Relaxed structures from a DFT study of interstitial H in amorphous In-Ga-Zn oxide (In:Ga:Zn = 2:1:2)

They can include metastable forms and reference structures, such as a clean host or a free molecule. Learned potentials proposed many of the starting structures, and made any amorphous part.

A periodic cell (Ga14HIn28O91Zn28, charge +1), relaxed in r2SCAN:
162
Lattice="12.817 0 0 0 12.817 0 0 0 12.817" pbc="T T T"
Zn 6.425 0.878 0.125
O 2.183 5.913 0.117
Ga 3.228 7.438 0.118
Zn 8.364 7.92 0.088
Ga 0.711 12.74 0.14
In 3.56 1.871 0.24
O 2.219 8.924 0.318
O 5.827 8.963 0.415
Zn 10.668 10.986 0.648
O 7.018 11.847 0.612
O 8.816 9.654 0.74
O 7.604 6.253 0.789
O 2.322 3.378 0.921
O 11.903 9.453 0.879
O 11.948 12.474 0.96
O 2.223 0.48 1.072
O 4.178 11.249 1.127
O 12.231 2.791 1.157
Zn 10.971 7.774 1.191
O 9.146 1.39 1.368
O 5.282 1.812 1.427
Zn 11.037 4.394 1.369
O 12.059 6.097 1.433
Zn 5.872 7.253 1.425
Ga 5.878 10.516 1.382
Zn 11.139 1.207 1.659
Zn 2.999 5.104 1.793
O 3.939 7.069 1.823
Zn 8.274 12.418 1.995
Ga 1.009 3.006 2.093
Ga 2.918 12.017 2.232
Zn 0.141 9.652 2.464
O 9.772 11.23 2.537
O 9.7 7.852 2.639
O 1.33 11.188 2.596
Ga 8.855 9.567 2.706
Ga 5.592 2.998 2.785
In 8.166 5.675 2.793
O 7.028 10.172 2.765
O 7.281 3.706 2.862
O 9.911 4.223 2.941
O 4.45 4.447 2.86
O 1.309 4.691 3.057
In 0.249 6.432 3.245
O 1.145 8.216 3.221
O 6.46 7.041 3.31
Zn 3.085 8.301 3.282
In 8.783 2.286 3.368
O 7.71 0.429 3.631
O 10.703 1.219 3.58
O 1.293 2.034 3.632
O 4.278 9.719 3.826
O 3.162 12.567 3.949
O 12.118 10.351 4.197
In 10.713 12.005 4.233
In 4.907 5.868 4.29
In 6.272 9.093 4.335
Ga 0.926 11.603 4.338
Zn 12.333 1.726 4.523
O 5.349 2.232 4.458
Zn 10.139 7.637 4.556
O 8.698 9.235 4.659
In 3.372 1.665 4.784
Zn 1.143 3.863 4.834
O 8.923 6.081 4.758
O 11.758 6.125 4.799
O 3.313 7.015 4.797
In 10.306 4.475 5.035
Ga 7.441 12.321 5.191
O 12.581 12.767 5.17
O 12.158 3.384 5.444
In 3.855 11.093 5.421
O 8.76 2.947 5.454
O 6.149 11.008 5.523
Zn 6.689 3.135 5.649
O 6.291 5.123 5.625
O 2.702 3.361 5.727
O 1.732 10.666 5.673
O 9.24 11.935 5.728
Zn 7.555 6.714 5.892
O 6.183 8.047 6.098
In 12.794 9.48 6.062
O 10.949 8.244 6.265
O 3.813 0.285 6.435
O 7.241 0.799 6.509
In 9.597 9.941 6.477
O 0.938 7.78 6.734
In 3.056 7.628 6.777
In 12.147 6.437 6.907
O 3.865 9.649 7.104
O 11.49 10.799 7.149
In 9.06 1.533 7.171
O 11.091 1.575 7.172
O 10.676 4.779 7.189
Zn 12.093 12.689 7.199
Ga 11.932 3.24 7.435
O 3.863 5.808 7.412
In 6 9.678 7.45
In 5.458 1.006 7.539
O 5.882 3.113 7.485
O 0.595 4.575 7.483
In 2.679 4.1 7.665
In 5.874 5.256 7.707
O 7.835 6.275 7.83
Zn 2.541 0.66 7.903
O 8.129 9.859 7.942
O 0.719 0.511 8.225
O 5.805 11.679 8.288
O 3.39 2.323 8.467
In 9.138 4.809 8.6
O 8.58 2.89 8.719
O 2.764 7.878 8.991
In 2.882 10.006 8.989
Zn 7.68 11.482 9.024
O 12.331 6.496 9.087
O 6.064 8.302 9.072
Zn 11.551 10.143 9.054
O 8.865 0.172 9.211
In 8.194 8.025 9.226
O 12.024 3.375 9.339
O 10.272 8.728 9.345
O 0.759 9.925 9.27
O 2.953 12.106 9.344
Ga 0.368 4.851 9.509
Zn 0.906 7.916 9.529
O 5.812 1.221 9.648
O 2.237 4.96 9.705
O 5.344 5.059 9.688
In 4.831 3.073 9.802
Zn 3.802 6.345 9.817
Zn 7.721 1.678 9.946
O 11.605 11.889 9.877
In 0.848 12.274 10.026
O 9.174 6.061 10.223
In 4.974 12.097 10.216
In 10.964 7.268 10.594
Ga 10.154 12.703 10.562
O 4.095 10.189 10.795
O 6.82 11.118 10.773
In 5.67 8.787 11.071
O 7.829 8.732 11.224
O 10.405 1.518 11.427
In 12.135 2.668 11.381
O 0.077 7.748 11.379
O 0.672 1.083 11.493
O 3.773 3.153 11.517
O 0.207 4.563 11.464
O 4.346 7.213 11.511
Zn 2.31 4.365 11.694
O 7.498 1.997 11.826
O 9.587 11.582 11.901
O 1.248 11.238 11.954
O 4.645 0.219 12.104
Zn 8.881 5.497 12.145
Ga 8.026 10.63 12.094
Zn 0.495 9.399 12.328
Zn 3.07 10.459 12.415
O 10.124 7.036 12.462
Ga 9.123 2.278 12.568
O 9.87 3.949 12.648
Zn 0.297 6.197 12.608
H 4.49 12.338 12.8

A periodic cell (Ga14HIn28O91Zn28, charge +1), relaxed in HSE06:
162
Lattice="12.817 0 0 0 12.817 0 0 0 12.817" pbc="T T T"
Zn 6.423 0.882 0.116
O 2.184 5.899 0.101
Ga 3.234 7.417 0.101
Zn 8.361 7.934 0.086
Ga 0.721 12.732 0.133
In 3.555 1.865 0.256
O 2.238 8.908 0.273
O 5.826 8.968 0.413
O 7.019 11.856 0.627
O 8.803 9.666 0.743
Zn 10.681 10.985 0.655
O 7.607 6.264 0.807
O 11.918 9.453 0.884
O 2.333 3.366 0.951
O 11.964 12.478 0.958
O 2.231 0.465 1.069
O 4.183 11.25 1.142
O 12.232 2.8 1.202
Zn 10.968 7.775 1.172
O 9.152 1.401 1.369
O 5.285 1.842 1.405
Zn 11.027 4.383 1.371
O 12.052 6.093 1.421
Zn 5.869 7.257 1.43
Ga 5.886 10.519 1.378
Zn 11.149 1.209 1.657
Zn 2.999 5.102 1.794
O 3.933 7.065 1.809
Zn 8.286 12.426 2.003
Ga 1.009 3.018 2.112
Ga 2.927 12.023 2.25
Zn 0.158 9.654 2.474
O 9.777 11.226 2.538
O 9.719 7.876 2.633
O 1.348 11.191 2.624
Ga 8.856 9.568 2.71
Ga 5.587 3.009 2.774
In 8.147 5.662 2.799
O 7.023 10.156 2.766
O 7.279 3.699 2.889
O 4.469 4.47 2.857
O 9.896 4.227 2.951
O 1.306 4.706 3.067
In 0.223 6.424 3.232
O 1.144 8.184 3.188
O 6.455 7.041 3.316
Zn 3.083 8.289 3.294
In 8.793 2.284 3.368
O 7.723 0.436 3.642
O 10.697 1.203 3.578
O 1.286 2.045 3.647
O 4.27 9.716 3.855
O 3.188 12.58 3.962
O 12.131 10.35 4.21
In 10.722 11.996 4.222
In 4.911 5.883 4.281
In 6.261 9.108 4.34
O 5.335 2.233 4.434
Ga 0.918 11.594 4.355
Zn 12.323 1.724 4.515
Zn 10.123 7.64 4.553
O 8.704 9.226 4.658
In 3.386 1.66 4.819
Zn 1.141 3.851 4.832
O 8.907 6.082 4.752
O 11.755 6.126 4.796
O 3.34 7.024 4.822
In 10.297 4.492 5.028
Ga 7.471 12.306 5.19
O 12.57 12.764 5.165
O 8.759 2.959 5.446
O 12.139 3.388 5.437
In 3.852 11.095 5.43
O 6.15 11.021 5.523
Zn 6.678 3.149 5.605
O 6.265 5.132 5.629
O 2.687 3.341 5.744
O 1.733 10.671 5.685
O 9.258 11.885 5.69
Zn 7.537 6.708 5.904
O 6.202 8.081 6.095
In 12.793 9.49 6.079
O 10.957 8.246 6.262
O 3.833 0.289 6.459
O 7.299 0.753 6.536
In 9.599 9.928 6.47
O 0.941 7.79 6.72
In 3.057 7.635 6.787
In 12.151 6.45 6.895
O 3.872 9.653 7.114
In 9.06 1.594 7.176
O 11.08 1.591 7.179
O 10.663 4.795 7.183
O 11.487 10.791 7.154
Zn 12.091 12.698 7.192
O 5.871 3.067 7.427
Ga 11.92 3.264 7.409
O 3.861 5.815 7.433
In 5.507 0.969 7.525
O 0.584 4.602 7.46
In 6.009 9.687 7.45
In 2.658 4.126 7.656
In 5.859 5.192 7.702
O 7.794 6.261 7.843
Zn 2.559 0.669 7.945
O 8.14 9.861 7.935
O 0.733 0.447 8.231
O 5.82 11.674 8.297
O 3.327 2.368 8.485
In 9.127 4.836 8.588
O 8.565 2.925 8.717
O 2.764 7.889 8.985
In 2.895 10.004 8.996
Zn 7.699 11.486 9.026
O 12.321 6.502 9.076
O 6.077 8.335 9.079
Zn 11.543 10.152 9.057
O 8.871 0.188 9.236
In 8.187 8.04 9.231
O 12.049 3.372 9.304
O 0.772 9.929 9.28
O 10.259 8.729 9.351
O 2.971 12.093 9.362
Ga 0.359 4.864 9.494
Zn 0.907 7.919 9.534
O 5.794 1.226 9.631
O 2.217 4.978 9.699
O 5.325 4.998 9.669
In 4.774 3.038 9.809
Zn 3.808 6.335 9.799
Zn 7.713 1.687 9.942
O 11.603 11.881 9.91
In 0.849 12.234 10.025
O 9.178 6.072 10.208
In 4.989 12.089 10.219
In 10.956 7.275 10.583
Ga 10.154 12.709 10.58
O 4.114 10.187 10.792
O 6.838 11.149 10.781
In 5.668 8.779 11.075
O 7.814 8.741 11.222
In 12.16 2.633 11.304
O 10.42 1.534 11.43
O 0.193 4.531 11.446
O 0.06 7.732 11.374
O 0.673 1.061 11.478
O 3.73 3.117 11.518
O 4.358 7.201 11.499
Zn 2.293 4.354 11.681
O 7.513 1.99 11.824
O 9.589 11.593 11.918
O 1.257 11.232 11.954
O 4.644 0.213 12.105
Zn 8.875 5.51 12.14
Ga 8.028 10.645 12.102
Zn 0.502 9.382 12.332
O 10.113 7.053 12.441
Zn 3.083 10.462 12.418
Ga 9.129 2.286 12.569
Zn 0.296 6.173 12.596
O 9.831 3.963 12.671
H 4.495 12.339 12.799

A periodic cell (Ga14HIn28O91Zn28, charge -1), relaxed in r2SCAN:
162
Lattice="12.817 0 0 0 12.817 0 0 0 12.817" pbc="T T T"
Zn 6.263 0.614 0
Zn 8.428 7.752 0.025
O 2.217 5.956 0.133
Ga 3.268 7.504 0.104
In 3.558 1.75 0.207
O 2.332 9.043 0.172
Ga 0.659 12.78 0.166
O 5.818 8.938 0.392
Zn 10.656 10.921 0.637
O 7.034 11.696 0.637
O 8.86 9.513 0.735
O 7.606 6.187 0.816
O 11.927 9.418 0.918
O 2.397 3.327 0.979
O 11.89 12.452 0.953
O 2.152 0.457 1.151
Zn 10.969 7.714 1.187
O 9.102 1.458 1.325
O 5.347 1.785 1.33
O 12.308 2.752 1.335
O 4.119 11.112 1.299
Zn 5.927 7.221 1.398
Ga 5.826 10.459 1.413
Zn 11.156 4.408 1.453
O 12.152 6.115 1.494
Zn 11.093 1.224 1.615
Zn 3.035 5.103 1.759
O 3.982 7.097 1.803
Zn 8.262 12.442 1.941
Ga 1.113 2.95 2.178
Ga 2.887 11.993 2.304
O 9.74 11.199 2.513
Zn 0.089 9.64 2.565
Ga 5.633 2.978 2.682
O 9.741 7.812 2.679
Ga 8.849 9.509 2.689
O 4.517 4.454 2.775
In 8.221 5.698 2.801
O 7.019 10.073 2.772
O 1.294 11.191 2.753
O 7.308 3.719 2.857
O 9.94 4.228 2.954
O 1.38 4.658 3.133
O 1.221 8.188 3.056
In 0.343 6.42 3.318
O 6.489 7.048 3.322
Zn 3.131 8.281 3.273
In 8.789 2.287 3.35
O 7.72 0.409 3.607
O 10.69 1.181 3.554
O 1.363 1.987 3.732
O 3.378 12.573 3.943
O 4.264 9.665 3.955
In 4.947 5.836 4.239
In 10.662 11.969 4.225
O 12.073 10.28 4.336
O 5.372 2.266 4.381
In 6.263 9.068 4.372
Zn 12.326 1.701 4.493
Ga 0.785 11.487 4.478
Zn 10.207 7.657 4.617
O 8.763 9.229 4.679
In 3.427 1.662 4.78
O 8.966 6.091 4.786
O 11.772 6.133 4.808
O 3.347 6.963 4.776
Zn 1.173 3.817 4.913
In 10.325 4.459 5.044
Ga 7.413 12.329 5.179
O 12.493 12.758 5.217
O 8.772 2.928 5.425
O 12.168 3.349 5.454
In 3.856 11.116 5.456
Zn 6.698 3.142 5.595
O 6.319 5.143 5.606
O 6.158 10.999 5.552
O 9.206 11.957 5.737
O 2.743 3.323 5.799
O 1.712 10.739 5.841
Zn 7.579 6.721 5.897
O 6.218 8.062 6.149
O 10.983 8.252 6.395
O 3.84 0.309 6.464
O 7.191 0.811 6.481
In 0.04 9.519 6.502
In 9.593 9.958 6.502
O 0.994 7.668 6.567
In 3.099 7.609 6.756
In 12.172 6.411 6.916
O 3.872 9.651 7.127
In 9.019 1.494 7.159
O 11.044 1.595 7.214
O 10.705 4.776 7.183
O 11.39 10.892 7.242
Zn 12.06 12.744 7.244
O 5.851 3.141 7.392
O 3.871 5.797 7.428
Ga 11.929 3.217 7.488
O 0.613 4.488 7.535
In 6.005 9.71 7.489
In 5.464 1.077 7.612
In 2.732 4.057 7.733
In 5.889 5.244 7.693
O 7.838 6.269 7.83
Zn 2.53 0.681 7.854
O 8.132 9.899 7.987
O 0.689 0.736 8.198
O 5.776 11.737 8.335
O 3.473 2.278 8.555
O 8.535 2.919 8.589
In 9.161 4.807 8.595
O 0.636 9.707 8.781
O 2.761 7.875 8.984
In 2.795 10.019 8.967
O 12.344 6.469 9.1
O 6.076 8.306 9.071
Zn 7.652 11.533 9.099
In 8.204 8.018 9.236
Zn 11.494 10.201 9.156
O 8.837 0.216 9.257
O 2.815 12.116 9.311
O 11.928 3.421 9.411
Ga 0.372 4.818 9.544
Zn 0.913 7.851 9.53
O 10.27 8.762 9.454
O 5.948 1.309 9.703
O 2.247 4.944 9.717
O 5.34 5.066 9.671
Zn 3.809 6.349 9.816
In 4.887 3.092 9.932
O 11.665 11.952 9.931
Zn 7.801 1.943 10.09
In 0.837 12.614 10.07
O 9.221 6.095 10.167
In 4.938 12.138 10.242
In 10.976 7.247 10.635
Ga 10.118 12.676 10.591
O 4.043 10.206 10.715
O 6.772 11.013 10.798
In 5.647 8.832 11.052
O 7.826 8.655 11.242
O 0.094 7.813 11.38
O 10.305 1.466 11.459
In 11.927 2.82 11.525
O 7.907 3.428 11.485
O 0.25 4.61 11.498
O 4.367 7.214 11.491
O 0.579 1.25 11.605
O 3.759 3.176 11.581
Zn 2.292 4.355 11.745
O 9.599 11.425 11.841
H 7.583 1.052 11.925
O 1.229 11.336 11.895
O 4.501 0.152 12.042
Zn 8.837 5.156 11.971
Ga 8.016 10.505 12.113
Zn 0.556 9.45 12.399
Zn 3.169 10.717 12.409
Ga 9.006 2.368 12.517
O 10.156 6.828 12.489
O 10.271 3.839 12.639
Zn 0.329 6.252 12.633

A periodic cell (Ga14HIn28O91Zn28, charge -1), relaxed in HSE06:
162
Lattice="12.817 0 0 0 12.817 0 0 0 12.817" pbc="T T T"
Zn 6.279 0.625 -0.001
Zn 8.404 7.734 0.027
O 2.219 5.942 0.118
Ga 3.269 7.488 0.095
In 3.567 1.743 0.228
O 2.324 9.018 0.153
Ga 0.665 12.778 0.162
O 5.805 8.948 0.393
Zn 10.664 10.918 0.647
O 7.038 11.704 0.65
O 8.842 9.499 0.738
O 7.576 6.215 0.881
O 11.928 9.407 0.917
O 2.421 3.311 1.022
O 11.905 12.452 0.96
O 2.165 0.442 1.143
Zn 10.947 7.705 1.163
O 9.113 1.472 1.333
O 5.36 1.818 1.316
O 4.122 11.123 1.301
O 12.32 2.75 1.412
Zn 5.911 7.235 1.426
Ga 5.831 10.467 1.408
Zn 11.163 4.384 1.458
O 12.142 6.11 1.47
Zn 11.107 1.219 1.627
Zn 3.041 5.101 1.757
O 3.962 7.102 1.801
Zn 8.267 12.443 1.96
Ga 1.13 2.96 2.21
Ga 2.892 11.992 2.318
O 9.737 11.191 2.512
Zn 0.095 9.636 2.566
Ga 5.624 2.992 2.682
O 9.756 7.824 2.675
Ga 8.844 9.501 2.692
O 4.541 4.487 2.775
In 8.19 5.689 2.821
O 7.01 10.061 2.775
O 1.305 11.184 2.761
O 7.3 3.71 2.92
O 9.923 4.233 2.95
O 1.379 4.676 3.148
O 1.201 8.168 3.068
In 0.312 6.411 3.289
Zn 3.112 8.279 3.291
In 8.798 2.281 3.354
O 6.465 7.066 3.358
O 7.723 0.419 3.621
O 10.682 1.164 3.562
O 1.373 1.998 3.761
O 4.243 9.679 3.969
O 3.352 12.577 3.965
In 4.934 5.857 4.243
In 10.675 11.955 4.212
O 12.079 10.286 4.332
O 5.341 2.264 4.364
In 6.233 9.088 4.374
Zn 12.322 1.698 4.488
Ga 0.788 11.483 4.478
Zn 10.193 7.657 4.613
O 8.775 9.216 4.679
In 3.421 1.659 4.812
O 8.949 6.088 4.784
O 11.773 6.133 4.801
O 3.363 6.987 4.808
Zn 1.169 3.82 4.923
In 10.322 4.474 5.024
Ga 7.44 12.315 5.183
O 12.495 12.753 5.205
O 8.778 2.941 5.419
O 12.15 3.354 5.442
Zn 6.69 3.171 5.532
In 3.849 11.122 5.467
O 6.287 5.16 5.609
O 6.152 11.014 5.551
O 9.223 11.906 5.695
O 2.736 3.321 5.813
O 1.708 10.733 5.84
Zn 7.549 6.729 5.896
O 6.229 8.106 6.148
O 10.996 8.254 6.392
O 3.857 0.314 6.484
O 7.247 0.759 6.518
In 0.046 9.524 6.505
In 9.598 9.947 6.494
O 0.996 7.682 6.598
In 3.1 7.62 6.777
In 12.174 6.425 6.9
O 3.875 9.664 7.138
In 9.02 1.556 7.159
O 11.039 1.607 7.211
O 10.699 4.795 7.162
O 11.394 10.881 7.234
Zn 12.062 12.749 7.226
O 5.883 3.106 7.333
O 3.872 5.805 7.441
Ga 11.915 3.239 7.461
O 0.603 4.508 7.509
In 6.011 9.728 7.489
In 5.505 1.063 7.598
In 2.715 4.082 7.727
In 5.872 5.186 7.688
O 7.79 6.268 7.833
Zn 2.554 0.686 7.899
O 8.142 9.905 7.976
O 0.7 0.678 8.209
O 5.78 11.739 8.352
O 3.456 2.318 8.542
In 9.143 4.839 8.541
O 8.553 2.95 8.599
O 0.652 9.72 8.789
O 2.767 7.889 8.985
In 2.808 10.024 8.976
O 12.337 6.473 9.084
O 6.086 8.347 9.079
Zn 11.495 10.203 9.142
Zn 7.66 11.538 9.104
In 8.193 8.039 9.237
O 8.839 0.224 9.284
O 2.824 12.109 9.34
O 11.949 3.418 9.379
Ga 0.363 4.828 9.524
Zn 0.909 7.857 9.509
O 10.255 8.767 9.453
O 5.942 1.327 9.685
O 2.231 4.956 9.701
O 5.317 5.009 9.652
Zn 3.817 6.344 9.806
In 4.835 3.058 9.948
O 11.658 11.935 9.953
Zn 7.803 1.954 10.091
O 9.247 6.097 10.119
In 0.827 12.584 10.075
In 4.951 12.13 10.255
In 10.971 7.26 10.614
Ga 10.114 12.663 10.605
O 4.053 10.209 10.723
O 6.784 11.016 10.811
In 5.647 8.833 11.059
O 7.814 8.644 11.242
O 0.076 7.801 11.366
O 10.321 1.452 11.462
In 11.931 2.8 11.462
O 7.947 3.428 11.501
O 0.244 4.589 11.475
O 4.371 7.215 11.482
O 0.564 1.234 11.594
O 3.705 3.14 11.579
Zn 2.272 4.348 11.728
H 7.618 1.051 11.921
Zn 8.925 5.129 11.902
O 1.225 11.331 11.898
O 9.599 11.417 11.857
O 4.53 0.19 12.025
Ga 8.018 10.499 12.125
Zn 0.549 9.435 12.394
Zn 3.161 10.691 12.418
Ga 9.038 2.362 12.521
O 10.134 6.816 12.454
O 10.326 3.814 12.617
Zn 0.329 6.234 12.612

A periodic cell (Ga14In28O91Zn28), relaxed in r2SCAN:
161
Lattice="12.817 0 0 0 12.817 0 0 0 12.817" pbc="T T T"
O 2.201 5.976 0.11
Ga 3.263 7.511 0.083
Zn 8.4 7.92 0.072
Ga 0.686 12.759 0.133
In 3.521 1.768 0.159
O 2.352 9.06 0.154
O 5.884 8.993 0.38
Zn 10.658 10.955 0.638
O 7.038 11.82 0.6
O 8.86 9.65 0.739
O 7.664 6.247 0.782
O 2.332 3.356 0.89
O 11.953 9.469 0.898
O 11.919 12.465 0.928
O 2.153 0.47 1.128
O 12.231 2.792 1.173
Zn 11.013 7.787 1.209
O 4.138 11.141 1.274
O 9.165 1.381 1.39
O 5.246 1.789 1.374
Zn 11.057 4.405 1.39
O 12.082 6.095 1.445
Zn 5.91 7.287 1.387
Ga 5.858 10.537 1.38
Zn 11.147 1.194 1.678
Zn 3.017 5.108 1.734
O 3.982 7.109 1.779
Zn 8.262 12.423 1.984
Ga 1.04 2.99 2.081
Ga 2.897 12.012 2.272
O 9.779 11.231 2.547
Zn 0.103 9.665 2.556
Ga 5.592 2.988 2.692
O 9.755 7.877 2.662
Ga 8.865 9.565 2.711
O 1.309 11.198 2.719
O 7.286 3.706 2.834
O 4.479 4.467 2.784
In 8.182 5.68 2.801
O 7.032 10.15 2.756
O 9.914 4.221 2.939
O 1.211 8.175 2.989
O 1.332 4.677 3.052
In 0.294 6.431 3.265
O 6.492 7.052 3.277
Zn 3.118 8.292 3.253
In 8.78 2.28 3.365
O 7.704 0.427 3.626
O 10.709 1.209 3.593
O 1.304 2.027 3.632
O 4.274 9.665 3.925
O 3.3 12.578 3.943
In 4.937 5.866 4.227
In 6.284 9.095 4.345
O 12.118 10.298 4.336
In 10.712 11.985 4.255
O 5.354 2.277 4.396
Zn 12.346 1.722 4.52
Ga 0.845 11.52 4.453
Zn 10.195 7.665 4.592
In 3.399 1.671 4.745
O 8.72 9.226 4.672
Zn 1.163 3.844 4.828
O 8.954 6.1 4.762
O 11.757 6.14 4.783
O 3.323 6.969 4.754
In 10.321 4.476 5.032
Ga 7.439 12.319 5.187
O 12.547 12.775 5.217
O 8.756 2.964 5.436
O 12.17 3.384 5.446
In 3.866 11.108 5.433
O 6.158 11.006 5.531
Zn 6.681 3.173 5.574
O 6.311 5.161 5.592
O 9.223 11.928 5.718
O 2.694 3.319 5.756
O 1.738 10.737 5.82
Zn 7.585 6.729 5.901
O 6.207 8.052 6.11
O 3.828 0.31 6.425
O 10.981 8.26 6.356
O 7.238 0.787 6.507
In 0.051 9.534 6.452
In 9.598 9.948 6.489
O 0.99 7.678 6.557
In 3.094 7.603 6.739
In 12.167 6.427 6.892
O 3.872 9.632 7.099
In 9.02 1.573 7.168
O 11.044 1.614 7.192
O 10.691 4.781 7.181
O 11.401 10.897 7.214
Zn 12.058 12.752 7.235
O 5.898 3.128 7.395
O 3.876 5.789 7.408
In 5.457 1.051 7.529
Ga 11.94 3.234 7.465
O 0.599 4.534 7.52
In 5.995 9.685 7.463
In 2.695 4.083 7.689
In 5.893 5.238 7.687
Zn 2.518 0.688 7.811
O 7.857 6.269 7.839
O 8.124 9.875 7.953
O 0.685 0.741 8.185
O 5.776 11.697 8.292
O 3.425 2.308 8.492
In 9.178 4.819 8.617
O 8.566 2.913 8.733
O 0.653 9.71 8.763
In 2.811 10.008 8.94
O 2.78 7.862 8.974
Zn 7.652 11.502 9.038
O 12.329 6.487 9.081
O 6.077 8.295 9.066
Zn 11.518 10.201 9.114
O 8.886 0.163 9.213
In 8.199 8.035 9.23
O 2.833 12.107 9.257
O 11.957 3.412 9.389
O 10.262 8.773 9.393
Ga 0.361 4.842 9.529
Zn 0.931 7.852 9.506
O 5.862 1.256 9.604
O 2.232 4.961 9.717
O 5.359 5.039 9.666
Zn 3.835 6.347 9.817
In 4.841 3.061 9.865
O 11.697 11.944 9.915
Zn 7.751 1.677 9.969
In 0.875 12.584 10.034
O 9.215 6.069 10.238
In 4.924 12.139 10.201
In 10.993 7.3 10.596
Ga 10.174 12.697 10.563
O 4.058 10.206 10.694
O 6.791 11.097 10.772
In 5.658 8.845 11.043
O 7.839 8.729 11.223
O 10.38 1.5 11.447
O 0.111 7.824 11.357
In 12.026 2.776 11.481
O 0.192 4.627 11.489
O 4.399 7.215 11.498
O 0.655 1.23 11.567
O 3.791 3.215 11.561
Zn 2.302 4.383 11.721
O 7.462 1.917 11.85
O 9.607 11.521 11.848
O 1.255 11.328 11.86
O 4.495 0.187 11.996
Ga 8.018 10.611 12.087
Zn 8.949 5.489 12.158
Zn 0.577 9.457 12.377
Zn 3.192 10.729 12.388
O 10.177 7.038 12.472
Ga 9.074 2.238 12.587
O 9.917 3.896 12.623
Zn 0.316 6.271 12.618
Zn 6.226 0.729 12.811

A periodic cell (Ga14HIn28O91Zn28, charge +1), relaxed in r2SCAN:
162
Lattice="12.817 0 0 0 12.817 0 0 0 12.817" pbc="T T T"
Zn 8.326 7.95 0.045
In 3.54 1.696 0.124
Ga 3.212 7.465 0.128
Ga 0.695 12.727 0.144
O 2.169 5.921 0.154
O 2.334 9.031 0.155
O 5.856 8.922 0.382
O 7.042 11.758 0.645
O 8.877 9.642 0.736
Zn 10.658 10.954 0.652
O 7.623 6.27 0.78
O 2.396 3.286 0.931
O 11.939 9.457 0.924
O 11.941 12.445 0.967
O 2.187 0.408 1.118
O 12.241 2.772 1.166
Zn 10.965 7.785 1.207
O 4.147 11.119 1.248
O 9.154 1.377 1.383
Zn 11.048 4.377 1.389
O 12.038 6.089 1.434
Zn 5.871 7.229 1.421
Ga 5.847 10.467 1.38
O 5.161 1.757 1.624
Zn 11.14 1.181 1.676
Zn 2.987 5.09 1.788
O 3.947 7.084 1.812
Zn 8.256 12.434 1.992
H 5.309 0.921 2.091
Ga 1.052 2.944 2.08
Ga 2.909 11.958 2.29
Zn 0.095 9.654 2.574
O 9.754 11.229 2.558
O 9.703 7.834 2.672
Ga 8.853 9.55 2.707
O 7.295 3.745 2.8
In 8.216 5.739 2.8
O 7.02 10.099 2.751
O 1.335 11.177 2.791
Ga 5.599 3.106 2.878
O 9.91 4.228 2.945
O 4.448 4.508 2.872
O 1.302 4.647 3.038
O 1.188 8.149 2.984
In 0.258 6.408 3.248
O 6.481 7.051 3.308
Zn 3.086 8.28 3.278
In 8.768 2.297 3.354
O 7.628 0.454 3.607
O 10.684 1.211 3.591
O 1.303 1.984 3.64
O 4.255 9.653 3.925
O 3.548 12.603 3.852
In 4.936 5.917 4.311
O 12.076 10.284 4.347
In 10.671 11.991 4.265
In 6.27 9.095 4.36
Zn 12.32 1.72 4.532
O 5.361 2.303 4.512
Ga 0.772 11.489 4.492
Zn 10.19 7.673 4.617
In 3.375 1.655 4.737
O 8.729 9.239 4.683
Zn 1.155 3.837 4.824
O 8.954 6.101 4.781
O 11.745 6.154 4.79
O 3.284 6.971 4.786
In 10.317 4.477 5.036
Ga 7.389 12.354 5.187
O 12.501 12.771 5.23
O 8.751 2.956 5.431
O 12.167 3.393 5.439
In 3.854 11.107 5.422
O 6.142 11.008 5.53
O 6.315 5.165 5.642
Zn 6.718 3.185 5.693
O 9.18 11.977 5.735
O 2.679 3.299 5.755
O 1.721 10.757 5.845
Zn 7.593 6.737 5.914
O 6.195 8.047 6.122
O 3.785 0.296 6.417
O 10.959 8.265 6.391
O 7.191 0.831 6.508
In 0.023 9.529 6.492
In 9.57 9.971 6.499
O 0.967 7.683 6.592
In 3.062 7.594 6.767
In 12.154 6.422 6.904
In 9.036 1.533 7.143
O 3.853 9.619 7.107
O 11.055 1.621 7.167
O 10.692 4.785 7.186
O 11.37 10.901 7.23
Zn 12.036 12.75 7.256
O 3.854 5.781 7.43
In 5.4 1.098 7.518
O 5.867 3.177 7.488
Ga 11.937 3.238 7.469
O 0.603 4.527 7.53
In 5.978 9.682 7.469
In 2.696 4.051 7.687
In 5.886 5.302 7.734
Zn 2.475 0.667 7.794
O 7.858 6.308 7.852
O 8.101 9.912 7.98
O 0.664 0.727 8.212
O 5.762 11.686 8.272
O 3.433 2.265 8.489
In 9.175 4.846 8.614
O 8.575 2.938 8.662
O 0.623 9.703 8.782
In 2.784 9.973 8.941
O 2.748 7.842 9.004
Zn 7.633 11.58 9.018
O 12.316 6.461 9.102
O 6.064 8.284 9.079
Zn 11.482 10.198 9.132
O 8.923 0.204 9.162
In 8.193 8.067 9.234
O 2.804 12.071 9.246
O 11.961 3.393 9.394
O 10.238 8.77 9.431
Ga 0.366 4.818 9.539
Zn 0.893 7.844 9.525
O 5.855 1.249 9.596
O 2.24 4.892 9.736
O 5.352 5.065 9.707
In 4.856 3.076 9.85
Zn 3.767 6.293 9.829
Zn 7.761 1.727 9.887
O 11.68 11.939 9.919
In 0.855 12.554 10.046
In 4.838 12.128 10.114
O 9.173 6.085 10.249
In 10.975 7.277 10.61
Ga 10.163 12.712 10.555
O 4.093 10.183 10.688
O 6.885 11.512 10.856
In 5.577 8.716 11.065
O 7.755 8.868 11.207
O 0.087 7.798 11.379
O 10.392 1.5 11.459
In 12.052 2.744 11.478
O 0.212 4.59 11.501
O 4.324 7.132 11.528
O 0.686 1.203 11.583
O 3.849 3.189 11.592
O 7.483 1.907 11.785
Zn 2.325 4.335 11.759
O 1.252 11.295 11.861
O 9.623 11.545 11.863
O 4.53 0.159 11.97
Ga 8.038 10.626 12.078
Zn 6.453 0.347 12.227
Zn 8.915 5.494 12.177
Zn 0.552 9.432 12.395
Zn 3.185 10.681 12.382
O 10.108 7.071 12.469
Ga 9.07 2.238 12.581
O 9.879 3.903 12.638
Zn 0.293 6.235 12.623
